Relaxed structures from a DFT study of these cases:
- tetrakis(tert-butoxo)hafnium adsorbed on a full inhibitor layer of pyridine (bound by pyridine → pyridine*; 2.5 per nm²) on bare Ru(0001)
- the reaction Hf(OtBu)4 → C16H35HfO4* + H* (by C-H scission; Hf(OtBu)4 = tetrakis(tert-butoxo)hafnium) at a full inhibitor layer of pyridine (bound by pyridine → pyridine*; 2.5 per nm²) on bare Ru(0001)
- the reaction Hf(OtBu)4 → Hf(OtBu)3* + OtBu* (Hf(OtBu)4 = tetrakis(tert-butoxo)hafnium) at a full inhibitor layer of pyridine (bound by pyridine → pyridine*; 2.5 per nm²) on bare Ru(0001)
- tetrakis(tert-butoxo)hafnium adsorbed on a full inhibitor layer of pyridine (bound by pyridine → pyridine*; 2.5 per nm²), less one molecule per cell, on bare Ru(0001)
- the reaction Hf(OtBu)4 → C16H35HfO4* + H* (by C-H scission; Hf(OtBu)4 = tetrakis(tert-butoxo)hafnium) at a full inhibitor layer of pyridine (bound by pyridine → pyridine*; 2.5 per nm²), less one molecule per cell, on bare Ru(0001)
- the reaction Hf(OtBu)4 → Hf(OtBu)3* + OtBu* (Hf(OtBu)4 = tetrakis(tert-butoxo)hafnium) at a full inhibitor layer of pyridine (bound by pyridine → pyridine*; 2.5 per nm²), less one molecule per cell, on bare Ru(0001)

They can include metastable forms and reference structures, such as a clean host or a free molecule. Learned potentials proposed many of the starting structures, and made any amorphous part.

A slab (C31H51HfN3O4Ru100), relaxed in r2SCAN+rVV10 with the first 50 atoms held:
190
Lattice="13.485 0 0 -6.7425 11.6784 0 0 0 30" pbc="T T F"
Ru 0 1.557 6
Ru 2.697 1.557 6
Ru 5.394 1.557 6
Ru 8.091 1.557 6
Ru 10.788 1.557 6
Ru -1.349 3.893 6
Ru 1.348 3.893 6
Ru 4.045 3.893 6
Ru 6.742 3.893 6
Ru 9.439 3.893 6
Ru -2.697 6.229 6
Ru 0 6.229 6
Ru 2.697 6.229 6
Ru 5.394 6.229 6
Ru 8.091 6.229 6
Ru -4.046 8.564 6
Ru -1.349 8.564 6
Ru 1.348 8.564 6
Ru 4.045 8.564 6
Ru 6.742 8.564 6
Ru -5.394 10.9 6
Ru -2.697 10.9 6
Ru 0 10.9 6
Ru 2.697 10.9 6
Ru 5.394 10.9 6
Ru 1.348 0.779 8.126
Ru 4.045 0.779 8.126
Ru 6.742 0.779 8.126
Ru 9.439 0.779 8.126
Ru 12.136 0.779 8.126
Ru 0 3.114 8.126
Ru 2.697 3.114 8.126
Ru 5.394 3.114 8.126
Ru 8.091 3.114 8.126
Ru 10.788 3.114 8.126
Ru -1.349 5.45 8.126
Ru 1.348 5.45 8.126
Ru 4.045 5.45 8.126
Ru 6.742 5.45 8.126
Ru 9.439 5.45 8.126
Ru -2.697 7.786 8.126
Ru 0 7.786 8.126
Ru 2.697 7.786 8.126
Ru 5.394 7.786 8.126
Ru 8.091 7.786 8.126
Ru -4.046 10.121 8.126
Ru -1.349 10.121 8.126
Ru 1.348 10.121 8.126
Ru 4.045 10.121 8.126
Ru 6.742 10.121 8.126
Ru 0.002 1.548 10.23
Ru 2.692 1.558 10.238
Ru 8.093 1.554 10.242
Ru 10.792 1.551 10.237
Ru -1.342 3.893 10.226
Ru 4.054 3.885 10.225
Ru -2.706 6.232 10.236
Ru -0.003 6.22 10.237
Ru -1.353 8.563 10.248
Ru 1.349 8.571 10.246
Ru 4.049 8.561 10.243
Ru 6.736 8.56 10.25
Ru 0 10.897 10.248
Ru 2.683 10.893 10.244
Ru 5.405 1.555 10.258
Ru 1.351 3.879 10.265
Ru 6.748 3.879 10.261
Ru 9.443 3.897 10.255
Ru 2.703 6.214 10.271
Ru 5.389 6.237 10.258
Ru 8.09 6.234 10.262
Ru -4.043 8.568 10.264
Ru -5.383 10.887 10.258
Ru -2.692 10.887 10.252
Ru 5.406 10.896 10.27
Ru 1.374 0.796 12.277
Ru 4.055 0.766 12.277
Ru 6.753 0.778 12.296
Ru 9.395 0.787 12.28
Ru 12.17 0.782 12.292
Ru 0.039 3.094 12.341
Ru 2.743 3.099 12.329
Ru 5.423 3.097 12.315
Ru 8.067 3.103 12.295
Ru 10.768 3.091 12.313
Ru 1.315 5.436 12.288
Ru 4.054 5.388 12.303
Ru 9.4 5.426 12.289
Ru -1.322 5.457 12.346
Ru 6.767 5.452 12.284
Ru 2.659 7.733 12.339
Ru 0 7.777 12.274
Ru -1.294 10.134 12.298
Ru 4.075 10.183 12.341
Ru 6.769 10.168 12.282
Ru -2.69 7.766 12.356
Ru 5.364 7.791 12.372
Ru 8.092 7.768 12.411
Ru 1.368 10.105 12.381
Ru -4.051 10.185 12.425
O 4.205 3.838 13.875
C -1.279 2.483 14.301
C -2.445 4.64 14.294
C 10.955 3.198 14.414
C 3.5 7.548 14.427
N -3.1 7.792 14.447
N 4.741 8.18 14.411
C 4.665 9.575 14.422
C 2.158 9.661 14.437
H 12.213 1.409 14.538
C -0.029 3.199 14.484
C -1.168 5.307 14.489
C 9.002 7.515 14.462
C 2.242 8.204 14.486
C 8 8.515 14.525
C -2.746 9.111 14.455
C -5.066 9.905 14.48
C 3.456 10.324 14.484
H 10.153 5.214 14.554
C -3.671 10.196 14.567
H 3.543 6.501 14.697
H -1.692 9.31 14.665
H 5.583 10.07 14.729
H 8.748 6.528 14.837
H -5.759 10.673 14.811
H 0.792 2.617 14.89
H 10.106 2.746 14.915
H -1.227 6.311 14.91
H 1.397 7.638 14.872
H 7.023 8.258 14.921
H -3.314 11.148 14.941
H 3.501 11.343 14.861
H 6.544 4.415 15.029
N -0.077 4.532 14.974
H 1.348 10.135 14.992
H 5.819 2.04 15.07
H 4.108 1.638 15.283
C 4.51 3.752 15.294
H 5.406 5.739 15.346
C 4.906 2.315 15.605
C 5.656 4.707 15.603
H 2.462 3.394 15.784
H 2.893 5.113 15.809
C 3.243 4.108 16.048
H 9.293 4.746 16.523
H 0.104 0.875 16.579
H 1.867 1.065 16.641
H 5.066 2.189 16.679
H 5.902 4.664 16.667
H -3.109 7.016 16.907
H 1.226 8.953 17.008
H 3.408 4.049 17.126
Hf -0.006 4.758 17.062
H 3.312 7.553 17.123
C 0.977 0.841 17.236
O 0.977 6.361 17.477
C 9.325 4.546 17.595
H -5.668 11.506 17.632
H 9.474 3.474 17.74
O -1.8 4.891 17.691
O 0.733 3.148 17.787
H 8.363 4.827 18.027
C -3.168 6.822 17.981
C 0.976 8.678 18.033
H -0.112 8.659 18.134
C 3.068 7.298 18.155
C -3.027 5.328 18.253
C 0.826 1.858 18.366
H 3.474 6.308 18.373
H -4.124 7.2 18.352
C 1.557 7.307 18.363
H 12.166 1.661 18.501
H -2.362 7.37 18.476
H 2.951 2.042 18.693
H 1.376 9.441 18.704
H 3.551 8.022 18.815
C -0.45 1.597 19.159
C 2.05 1.836 19.274
H 13.055 0.606 19.617
H 2.162 0.861 19.753
C 10.5 5.043 19.751
C 1.204 6.899 19.791
H -0.56 2.344 19.948
H 10.628 3.974 19.927
H 0.119 6.893 19.92
H 1.587 5.897 20
H 1.955 2.597 20.05
H 9.576 5.368 20.234
H -2.148 5.573 20.211
H 1.634 7.591 20.518

A slab (C31H51HfN3O4Ru100), relaxed in r2SCAN+rVV10 with the first 50 atoms held:
190
Lattice="13.485 0 0 -6.7425 11.6784 0 0 0 30" pbc="T T F"
Ru 0 1.557 6
Ru 2.697 1.557 6
Ru 5.394 1.557 6
Ru 8.091 1.557 6
Ru 10.788 1.557 6
Ru -1.349 3.893 6
Ru 1.348 3.893 6
Ru 4.045 3.893 6
Ru 6.742 3.893 6
Ru 9.439 3.893 6
Ru -2.697 6.229 6
Ru 0 6.229 6
Ru 2.697 6.229 6
Ru 5.394 6.229 6
Ru 8.091 6.229 6
Ru -4.046 8.564 6
Ru -1.349 8.564 6
Ru 1.348 8.564 6
Ru 4.045 8.564 6
Ru 6.742 8.564 6
Ru -5.394 10.9 6
Ru -2.697 10.9 6
Ru 0 10.9 6
Ru 2.697 10.9 6
Ru 5.394 10.9 6
Ru 1.348 0.779 8.126
Ru 4.045 0.779 8.126
Ru 6.742 0.779 8.126
Ru 9.439 0.779 8.126
Ru 12.136 0.779 8.126
Ru 0 3.114 8.126
Ru 2.697 3.114 8.126
Ru 5.394 3.114 8.126
Ru 8.091 3.114 8.126
Ru 10.788 3.114 8.126
Ru -1.349 5.45 8.126
Ru 1.348 5.45 8.126
Ru 4.045 5.45 8.126
Ru 6.742 5.45 8.126
Ru 9.439 5.45 8.126
Ru -2.697 7.786 8.126
Ru 0 7.786 8.126
Ru 2.697 7.786 8.126
Ru 5.394 7.786 8.126
Ru 8.091 7.786 8.126
Ru -4.046 10.121 8.126
Ru -1.349 10.121 8.126
Ru 1.348 10.121 8.126
Ru 4.045 10.121 8.126
Ru 6.742 10.121 8.126
Ru 2.704 1.551 10.233
Ru 5.401 1.553 10.249
Ru 10.79 1.556 10.237
Ru -1.355 3.884 10.238
Ru 1.349 3.879 10.243
Ru -2.703 6.219 10.243
Ru 0.009 6.229 10.212
Ru -4.046 8.567 10.241
Ru -1.348 8.564 10.245
Ru 1.349 8.571 10.248
Ru 4.053 8.562 10.235
Ru 6.748 8.558 10.245
Ru -0.002 10.895 10.246
Ru 2.688 10.888 10.243
Ru -0.005 1.568 10.251
Ru 8.083 1.558 10.257
Ru 4.063 3.878 10.266
Ru 6.741 3.875 10.268
Ru 9.445 3.889 10.256
Ru 2.707 6.227 10.261
Ru 5.4 6.222 10.26
Ru 8.093 6.229 10.259
Ru -5.397 10.888 10.256
Ru -2.694 10.893 10.252
Ru 5.394 10.891 10.267
Ru 6.751 0.746 12.315
Ru 1.341 0.774 12.271
Ru 4.029 0.803 12.282
Ru 9.443 0.801 12.281
Ru 12.145 0.764 12.276
Ru 2.707 3.067 12.291
Ru 8.138 3.091 12.316
Ru 10.75 3.065 12.324
Ru -1.372 5.448 12.332
Ru 1.349 5.446 12.3
Ru 4.04 5.421 12.282
Ru 6.754 5.435 12.32
Ru 9.428 5.424 12.275
Ru -2.677 7.771 12.301
Ru 0.002 7.786 12.269
Ru 2.668 7.767 12.348
Ru 5.39 7.778 12.327
Ru -1.304 10.126 12.304
Ru 1.312 10.143 12.325
Ru 6.752 10.168 12.292
Ru -0.015 3.055 12.411
Ru 5.373 3.122 12.449
Ru 8.103 7.777 12.361
Ru -4.059 10.181 12.403
Ru 4.043 10.165 12.359
H 6.754 2.296 13.347
H 7.383 4.843 14.241
C -2.67 9.265 14.32
C -1.309 3.573 14.371
C 1.106 3.896 14.377
N 1.019 5.275 14.379
C -0.27 5.807 14.377
C 3.736 7.342 14.389
C -4.129 7.417 14.398
N -2.822 7.894 14.387
N 4.988 7.949 14.41
C 4.988 9.332 14.422
C 2.555 9.489 14.367
C 4.89 3.539 14.52
C -1.449 5.017 14.456
C 2.509 8.055 14.484
C 8.205 8.251 14.501
H -1.646 9.614 14.507
C -5.06 9.687 14.483
C 3.822 10.14 14.51
C -3.735 10.193 14.532
C -0.002 3.014 14.553
H 2.103 3.504 14.602
H 4.078 4.283 14.576
H 1.666 10.071 14.632
H 11.308 2.969 14.656
H 3.734 6.291 14.673
H 9.268 6.368 14.679
H -0.343 6.857 14.662
H 5.931 9.778 14.706
H 6.096 6.025 14.812
H -5.839 10.352 14.839
H 4.45 2.598 14.877
H -2.335 5.441 14.91
H 1.642 7.559 14.898
H 7.295 7.861 14.942
H 3.876 11.146 14.902
H -3.522 11.182 14.914
H 0.153 2.024 14.962
C 6.734 5.182 15.087
C 5.929 3.987 15.563
H 0.026 9.579 15.685
H -1.501 11.623 15.849
H 11.851 1.16 15.938
O 6.828 2.941 15.884
H 7.433 5.524 15.858
H 4.506 5.218 16.669
C 5.178 4.375 16.844
C -0.011 9.461 16.77
H -1.464 3.626 16.875
C -1.602 11.402 16.916
C 11.742 0.871 16.985
O 9.769 2.217 17.044
H -0.787 8.729 17.007
H 4.456 11.603 17.023
O 7.499 0.022 17.118
H 0.954 9.076 17.105
H -2.445 10.724 17.064
Hf 7.844 1.936 17.193
H 4.588 3.527 17.201
H 4.924 0.661 17.439
H 12.736 0.716 17.412
C -0.299 10.801 17.436
H 5.89 4.655 17.624
C 10.973 1.943 17.752
C -1.714 3.238 17.861
H -0.786 3.078 18.415
H -2.305 3.992 18.386
O 7.271 2.487 18.931
C -0.357 10.63 18.951
H 9.988 0.55 19.09
C 10.634 1.431 19.15
H -1.146 9.931 19.235
H 0.597 10.25 19.323
H -0.555 11.592 19.425
H 5.013 3.748 19.59
H 7.178 5.045 19.592
H 11.539 1.154 19.697
H 10.115 2.208 19.713
H 4.985 2.076 20.174
C 6.942 2.988 20.216
H 8.652 4.308 20.242
C 5.422 3.064 20.332
C 7.568 4.372 20.358
H 7.078 1.041 21.153
H 8.582 1.968 21.203
C 7.497 2.04 21.277
H 5.131 3.414 21.324
H 7.349 4.801 21.338
H 7.244 2.4 22.276

A slab (C31H51HfN3O4Ru100), relaxed in r2SCAN+rVV10 with the first 50 atoms held:
190
Lattice="13.485 0 0 -6.7425 11.6784 0 0 0 30" pbc="T T F"
Ru 0 1.557 6
Ru 2.697 1.557 6
Ru 5.394 1.557 6
Ru 8.091 1.557 6
Ru 10.788 1.557 6
Ru -1.349 3.893 6
Ru 1.348 3.893 6
Ru 4.045 3.893 6
Ru 6.742 3.893 6
Ru 9.439 3.893 6
Ru -2.697 6.229 6
Ru 0 6.229 6
Ru 2.697 6.229 6
Ru 5.394 6.229 6
Ru 8.091 6.229 6
Ru -4.046 8.564 6
Ru -1.349 8.564 6
Ru 1.348 8.564 6
Ru 4.045 8.564 6
Ru 6.742 8.564 6
Ru -5.394 10.9 6
Ru -2.697 10.9 6
Ru 0 10.9 6
Ru 2.697 10.9 6
Ru 5.394 10.9 6
Ru 1.348 0.779 8.126
Ru 4.045 0.779 8.126
Ru 6.742 0.779 8.126
Ru 9.439 0.779 8.126
Ru 12.136 0.779 8.126
Ru 0 3.114 8.126
Ru 2.697 3.114 8.126
Ru 5.394 3.114 8.126
Ru 8.091 3.114 8.126
Ru 10.788 3.114 8.126
Ru -1.349 5.45 8.126
Ru 1.348 5.45 8.126
Ru 4.045 5.45 8.126
Ru 6.742 5.45 8.126
Ru 9.439 5.45 8.126
Ru -2.697 7.786 8.126
Ru 0 7.786 8.126
Ru 2.697 7.786 8.126
Ru 5.394 7.786 8.126
Ru 8.091 7.786 8.126
Ru -4.046 10.121 8.126
Ru -1.349 10.121 8.126
Ru 1.348 10.121 8.126
Ru 4.045 10.121 8.126
Ru 6.742 10.121 8.126
Ru -0.006 1.548 10.24
Ru 2.698 1.549 10.24
Ru 5.397 1.573 10.224
Ru 10.789 1.559 10.245
Ru -1.357 3.879 10.241
Ru 1.355 3.893 10.232
Ru 6.737 3.893 10.247
Ru -2.711 6.225 10.234
Ru 0.01 6.226 10.219
Ru 5.394 6.222 10.246
Ru -4.045 8.575 10.245
Ru -1.354 8.569 10.246
Ru 4.052 8.559 10.237
Ru 6.75 8.559 10.246
Ru 2.698 10.885 10.248
Ru 8.098 1.554 10.259
Ru 4.055 3.896 10.256
Ru 9.453 3.888 10.265
Ru 2.7 6.225 10.254
Ru 8.085 6.227 10.255
Ru 1.352 8.573 10.255
Ru -5.389 10.884 10.258
Ru -2.693 10.898 10.258
Ru 0.004 10.898 10.267
Ru 5.395 10.883 10.272
Ru 1.344 0.768 12.269
Ru 4.051 0.823 12.304
Ru 6.75 0.782 12.314
Ru 9.444 0.776 12.303
Ru 12.167 0.763 12.28
Ru 0.018 3.049 12.322
Ru 2.702 3.116 12.276
Ru 8.112 3.139 12.309
Ru 1.331 5.413 12.325
Ru 4.062 5.402 12.305
Ru 6.73 5.403 12.293
Ru 9.403 5.443 12.285
Ru -1.385 5.454 12.307
Ru -2.683 7.775 12.306
Ru -0.004 7.784 12.268
Ru 5.407 7.755 12.327
Ru -1.303 10.085 12.304
Ru 1.32 10.135 12.321
Ru 6.757 10.169 12.294
Ru 5.41 3.102 12.371
Ru 10.816 3.098 12.446
Ru 2.645 7.761 12.357
Ru 8.099 7.765 12.368
Ru 4.049 10.137 12.36
Ru -4.063 10.178 12.439
H 9.422 2.318 13.402
C 5.428 1.746 14.03
H 4.556 0.996 14.152
H 6.348 1.041 14.153
C 3.865 7.148 14.341
C 0.758 3.715 14.388
N 0.789 5.105 14.365
C -0.466 5.712 14.37
C -4.179 7.417 14.404
N 5.064 7.839 14.402
N -2.863 7.874 14.388
C -2.684 9.242 14.367
C 2.527 9.198 14.399
C 4.972 9.22 14.432
C -0.424 2.93 14.484
C -1.74 3.556 14.462
C -1.697 5.012 14.465
C 2.585 7.767 14.497
C 8.171 8.263 14.513
C -5.072 9.695 14.505
C 3.754 9.946 14.506
H 1.709 3.252 14.644
H 3.949 6.079 14.573
H -0.47 6.769 14.637
H -1.654 9.571 14.567
C -3.738 10.179 14.582
H 9.192 6.369 14.686
H 1.598 9.702 14.68
H 5.881 9.722 14.733
H -5.848 10.368 14.849
H -0.331 1.916 14.862
H -2.534 5.558 14.873
H 1.768 7.177 14.891
H 7.251 7.866 14.927
H 3.744 10.942 14.929
H 6.315 4.292 15.028
H -3.51 11.156 14.988
H 10.982 3.093 15.079
H 3.813 3.757 15.11
H 7.487 2.995 15.297
C 5.427 2.362 15.464
C 6.527 3.403 15.627
H 3.3 2.173 15.74
C 4.066 2.951 15.802
H 9.891 1.275 15.909
H 0.155 8.418 15.971
O 5.667 1.291 16.362
H 9.335 3.65 16.622
H 6.607 3.686 16.681
H 11.433 1.344 16.791
H 4.08 3.342 16.822
C 10.368 1.112 16.881
C -0.238 8.196 16.965
H -1.312 8.392 16.953
H 10.262 0.056 17.145
H 2.417 8.917 17.088
H -0.08 7.135 17.171
C 9.794 3.459 17.594
H 10.836 3.784 17.555
O 0.316 10.423 17.574
Hf 6.704 0.618 17.857
C 9.698 1.976 17.945
O 8.329 1.622 17.992
C 0.46 9.077 17.994
C 1.952 8.762 18.063
H 9.269 4.054 18.344
H 2.121 7.726 18.365
H 2.438 9.419 18.787
C 10.306 1.71 19.317
H 11.363 1.982 19.334
H -1.243 9.193 19.318
H 3.213 1.684 19.444
C -0.187 8.918 19.367
O 5.714 0.857 19.483
H 5.029 3.414 19.505
H 10.216 0.651 19.569
H -0.112 7.886 19.717
H 9.784 2.293 20.078
H 0.303 9.568 20.094
H 3.345 0.219 20.43
C 3.562 1.288 20.4
C 5.061 1.522 20.546
C 5.389 3.01 20.455
H 6.469 3.159 20.507
H 3.01 1.779 21.204
H 4.919 3.569 21.267
C 5.576 0.934 21.856
H 6.654 1.085 21.937
H -1.368 11.54 21.888
H 5.093 1.406 22.713
